Relaxed structures: Fm-3m Mg2Si(110) on Pnnm CaCl2(110)

4 cells of Mg2Si(110) on 3 of CaCl2(110), with [1-10] along [1-10]; the film is strained by +0.3% and −1.7% in the plane and +0.4% along its normal. The learned potential PET-MAD placed the film on the substrate, for up to three pairs of terminations. DFT then relaxed up to 6 Å on each side of the interface, with the rest of the substrate held and the rest of the film rigid, and the same atoms of each slab alone.

The interface (30 Ca, 60 Cl, 80 Mg and 40 Si atoms), relaxed in r2SCAN+rVV10:
210
Lattice="0 8.9644 0 -12.4273 0 0 0 0 56" pbc="T T F"
Cl -8.287 4.214 6.527
Cl -4.144 4.214 6.527
Cl -0.002 4.214 6.527
Cl -10.357 0.99 7.665
Cl -6.215 0.99 7.665
Cl -2.072 0.99 7.665
Ca -10.358 3.805 8.143
Ca -6.216 3.805 8.143
Ca -2.073 3.805 8.143
Ca -8.287 8.3 8.325
Ca -4.144 8.3 8.325
Ca -0.002 8.3 8.325
Cl -10.356 6.577 8.619
Cl -6.213 6.577 8.619
Cl -2.071 6.577 8.619
Cl -8.286 3.454 9.996
Cl -4.144 3.454 9.996
Cl -0.001 3.454 9.996
Cl -8.285 8.745 10.949
Cl -4.143 8.745 10.949
Cl 0 8.745 10.949
Cl -10.356 5.679 12.42
Cl -6.214 5.679 12.42
Cl -2.071 5.679 12.42
Ca -8.285 3.914 12.699
Ca -4.142 3.914 12.699
Ca 0 3.914 12.699
Ca -10.356 8.396 12.699
Ca -6.214 8.396 12.699
Ca -2.071 8.396 12.699
Cl -10.356 2.15 12.979
Cl -6.214 2.15 12.979
Cl -2.071 2.15 12.979
Cl -8.285 8.192 14.474
Cl -4.142 8.192 14.474
Cl 0 8.192 14.474
Cl -8.285 4.308 15.402
Cl -4.142 4.308 15.402
Cl 0 4.308 15.402
Cl -10.356 1.386 16.898
Cl -6.214 1.386 16.898
Cl -2.071 1.386 16.898
Ca -10.356 4.104 17.177
Ca -6.214 4.104 17.177
Ca -2.071 4.104 17.177
Ca -8.285 8.586 17.177
Ca -4.142 8.586 17.177
Ca 0 8.586 17.177
Cl -10.356 6.821 17.457
Cl -6.214 6.821 17.457
Cl -2.071 6.821 17.457
Cl -8.285 3.899 18.952
Cl -4.142 3.899 18.952
Cl 0 3.899 18.952
Cl -8.285 0.015 19.881
Cl -4.142 0.015 19.881
Cl 0 0.015 19.881
Cl -10.356 6.058 21.376
Cl -6.214 6.058 21.376
Cl -2.071 6.058 21.376
Ca -8.285 4.293 21.656
Ca -4.142 4.293 21.656
Ca 0 4.293 21.656
Ca -10.356 8.775 21.656
Ca -6.214 8.775 21.656
Ca -2.071 8.775 21.656
Cl -10.356 2.528 21.935
Cl -6.214 2.528 21.935
Cl -2.071 2.528 21.935
Cl -12.3 8.242 23.361
Cl -4.27 8.242 23.36
Cl -8.285 8.33 23.364
Cl -12.382 4.841 24.303
Cl -4.187 4.84 24.302
Cl -8.286 4.55 24.538
Ca -2.071 3.34 24.9
Cl -2.07 0.716 24.987
Cl -10.375 1.638 25.203
Cl -6.193 1.642 25.204
Ca -8.282 0.161 25.928
Ca -12.225 0.007 26.296
Ca -4.344 0.008 26.295
Ca -10.499 4.268 26.275
Ca -6.072 4.271 26.275
Cl -10.102 7.092 26.414
Cl -6.459 7.093 26.4
Cl -3.695 2.792 26.938
Cl -0.446 2.79 26.935
Cl -2.076 7.154 27.339
Cl -8.289 2.732 27.563
Si -11.395 0.298 29.289
Si -5.187 0.297 29.287
Si -11.313 4.808 29.328
Si -5.269 4.808 29.328
Mg -9.954 7.046 29.341
Mg -6.626 7.046 29.346
Mg -3.679 6.985 29.348
Mg -0.474 6.985 29.349
Mg -3.77 2.585 29.383
Mg -0.384 2.586 29.382
Mg -9.901 2.535 29.495
Mg -6.68 2.535 29.495
Mg -3.641 0.297 31.524
Mg -0.514 0.297 31.524
Si -2.078 2.559 31.478
Mg -3.668 4.798 31.537
Mg -0.486 4.798 31.537
Si -2.077 7.019 31.524
Si -8.291 7.054 31.507
Mg -9.87 0.282 31.561
Mg -6.712 0.282 31.561
Si -8.291 2.532 31.605
Mg -9.838 4.822 31.569
Mg -6.744 4.822 31.57
Si -11.415 0.31 33.813
Si -5.167 0.31 33.812
Mg -9.854 2.545 33.812
Mg -6.728 2.545 33.812
Mg -3.633 2.553 33.783
Mg -0.521 2.553 33.783
Si -11.399 4.792 33.818
Si -5.182 4.793 33.818
Mg -9.86 7.041 33.798
Mg -6.721 7.041 33.797
Mg -3.627 7.03 33.795
Mg -0.528 7.03 33.795
Mg -9.844 0.31 36.044
Mg -6.737 0.31 36.044
Mg -3.631 0.31 36.044
Mg -0.524 0.31 36.044
Si -8.291 2.551 36.044
Si -2.077 2.551 36.044
Mg -9.844 4.792 36.044
Mg -6.737 4.792 36.044
Mg -3.631 4.792 36.044
Mg -0.524 4.792 36.044
Si -8.291 7.033 36.044
Si -2.077 7.033 36.044
Si -11.398 0.31 38.288
Si -5.184 0.31 38.288
Mg -9.844 2.551 38.288
Mg -6.737 2.551 38.288
Mg -3.631 2.551 38.288
Mg -0.524 2.551 38.288
Si -11.398 4.792 38.288
Si -5.184 4.792 38.288
Mg -9.844 7.033 38.288
Mg -6.737 7.033 38.288
Mg -3.631 7.033 38.288
Mg -0.524 7.033 38.288
Mg -9.844 0.31 40.532
Mg -6.737 0.31 40.532
Mg -3.631 0.31 40.532
Mg -0.524 0.31 40.532
Si -8.291 2.551 40.532
Si -2.077 2.551 40.532
Mg -9.844 4.792 40.532
Mg -6.737 4.792 40.532
Mg -3.631 4.792 40.532
Mg -0.524 4.792 40.532
Si -8.291 7.033 40.532
Si -2.077 7.033 40.532
Si -11.398 0.31 42.776
Si -5.184 0.31 42.776
Mg -9.844 2.551 42.776
Mg -6.737 2.551 42.776
Mg -3.631 2.551 42.776
Mg -0.524 2.551 42.776
Si -11.398 4.792 42.776
Si -5.184 4.792 42.776
Mg -9.844 7.033 42.776
Mg -6.737 7.033 42.776
Mg -3.631 7.033 42.776
Mg -0.524 7.033 42.776
Mg -9.844 0.31 45.02
Mg -6.737 0.31 45.02
Mg -3.631 0.31 45.02
Mg -0.524 0.31 45.02
Si -8.291 2.551 45.02
Si -2.077 2.551 45.02
Mg -9.844 4.792 45.02
Mg -6.737 4.792 45.02
Mg -3.631 4.792 45.02
Mg -0.524 4.792 45.02
Si -8.291 7.033 45.02
Si -2.077 7.033 45.02
Si -11.398 0.31 47.292
Si -5.184 0.31 47.292
Mg -9.819 2.551 47.282
Mg -6.766 2.551 47.284
Mg -3.606 2.551 47.282
Mg -0.552 2.551 47.284
Si -11.398 4.793 47.292
Si -5.184 4.793 47.292
Mg -9.819 7.033 47.282
Mg -6.766 7.033 47.284
Mg -3.606 7.033 47.282
Mg -0.552 7.033 47.284
Mg -9.738 0.307 49.408
Mg -6.855 0.309 49.407
Mg -3.524 0.307 49.408
Mg -0.642 0.309 49.407
Mg -9.738 4.789 49.408
Mg -6.855 4.791 49.407
Mg -3.524 4.789 49.408
Mg -0.642 4.791 49.407
Si -8.296 2.547 49.538
Si -2.083 2.547 49.538
Si -8.296 7.029 49.538
Si -2.083 7.029 49.538

The strained slab of Fm-3m Mg2Si(110) alone (80 Mg and 40 Si atoms), relaxed in r2SCAN+rVV10:
120
Lattice="0 8.9644 0 -12.4273 0 0 0 0 33.6" pbc="T T F"
Si -11.4 0.318 6.685
Si -5.187 0.317 6.684
Si -11.399 4.798 6.684
Si -5.186 4.799 6.684
Mg -9.961 2.56 6.817
Mg -6.627 2.558 6.815
Mg -3.747 2.561 6.817
Mg -0.413 2.558 6.816
Mg -9.962 7.043 6.817
Mg -6.627 7.042 6.816
Mg -3.747 7.043 6.818
Mg -0.413 7.041 6.816
Mg -9.872 0.319 8.94
Mg -6.709 0.319 8.941
Mg -3.659 0.319 8.94
Mg -0.495 0.32 8.942
Si -8.29 2.561 8.926
Si -2.077 2.561 8.927
Mg -9.873 4.802 8.94
Mg -6.709 4.802 8.941
Mg -3.659 4.801 8.94
Mg -0.495 4.802 8.942
Si -8.29 7.043 8.926
Si -2.077 7.043 8.927
Si -11.396 0.32 11.216
Si -5.183 0.32 11.216
Mg -9.853 2.561 11.189
Mg -6.727 2.561 11.188
Mg -3.639 2.561 11.189
Mg -0.513 2.561 11.189
Si -11.396 4.802 11.216
Si -5.183 4.802 11.216
Mg -9.853 7.043 11.189
Mg -6.727 7.043 11.188
Mg -3.639 7.043 11.189
Mg -0.513 7.043 11.189
Mg -9.843 0.32 13.423
Mg -6.736 0.32 13.423
Mg -3.629 0.32 13.423
Mg -0.522 0.32 13.423
Si -8.289 2.561 13.423
Si -2.076 2.561 13.423
Mg -9.843 4.802 13.423
Mg -6.736 4.802 13.423
Mg -3.629 4.802 13.423
Mg -0.522 4.802 13.423
Si -8.289 7.043 13.423
Si -2.076 7.043 13.423
Si -11.396 0.32 15.667
Si -5.182 0.32 15.667
Mg -9.843 2.561 15.667
Mg -6.736 2.561 15.667
Mg -3.629 2.561 15.667
Mg -0.522 2.561 15.667
Si -11.396 4.802 15.667
Si -5.182 4.802 15.667
Mg -9.843 7.043 15.667
Mg -6.736 7.043 15.667
Mg -3.629 7.043 15.667
Mg -0.522 7.043 15.667
Mg -9.843 0.32 17.911
Mg -6.736 0.32 17.911
Mg -3.629 0.32 17.911
Mg -0.522 0.32 17.911
Si -8.289 2.561 17.911
Si -2.076 2.561 17.911
Mg -9.843 4.802 17.911
Mg -6.736 4.802 17.911
Mg -3.629 4.802 17.911
Mg -0.522 4.802 17.911
Si -8.289 7.043 17.911
Si -2.076 7.043 17.911
Si -11.396 0.32 20.155
Si -5.182 0.32 20.155
Mg -9.843 2.561 20.155
Mg -6.736 2.561 20.155
Mg -3.629 2.561 20.155
Mg -0.522 2.561 20.155
Si -11.396 4.802 20.155
Si -5.182 4.802 20.155
Mg -9.843 7.043 20.155
Mg -6.736 7.043 20.155
Mg -3.629 7.043 20.155
Mg -0.522 7.043 20.155
Mg -9.843 0.32 22.399
Mg -6.736 0.32 22.399
Mg -3.629 0.32 22.399
Mg -0.522 0.32 22.399
Si -8.289 2.561 22.399
Si -2.076 2.561 22.399
Mg -9.843 4.802 22.399
Mg -6.736 4.802 22.399
Mg -3.629 4.802 22.399
Mg -0.522 4.802 22.399
Si -8.289 7.043 22.399
Si -2.076 7.043 22.399
Si -11.396 0.321 24.671
Si -5.182 0.321 24.671
Mg -9.818 2.561 24.66
Mg -6.764 2.561 24.663
Mg -3.604 2.561 24.66
Mg -0.55 2.561 24.663
Si -11.396 4.803 24.671
Si -5.182 4.803 24.671
Mg -9.818 7.043 24.66
Mg -6.764 7.043 24.663
Mg -3.604 7.043 24.66
Mg -0.55 7.043 24.663
Mg -9.736 0.317 26.787
Mg -6.854 0.32 26.785
Mg -3.522 0.317 26.787
Mg -0.64 0.32 26.785
Mg -9.736 4.8 26.787
Mg -6.854 4.802 26.785
Mg -3.522 4.8 26.787
Mg -0.64 4.802 26.785
Si -8.294 2.557 26.916
Si -2.081 2.557 26.916
Si -8.294 7.039 26.916
Si -2.081 7.039 26.916
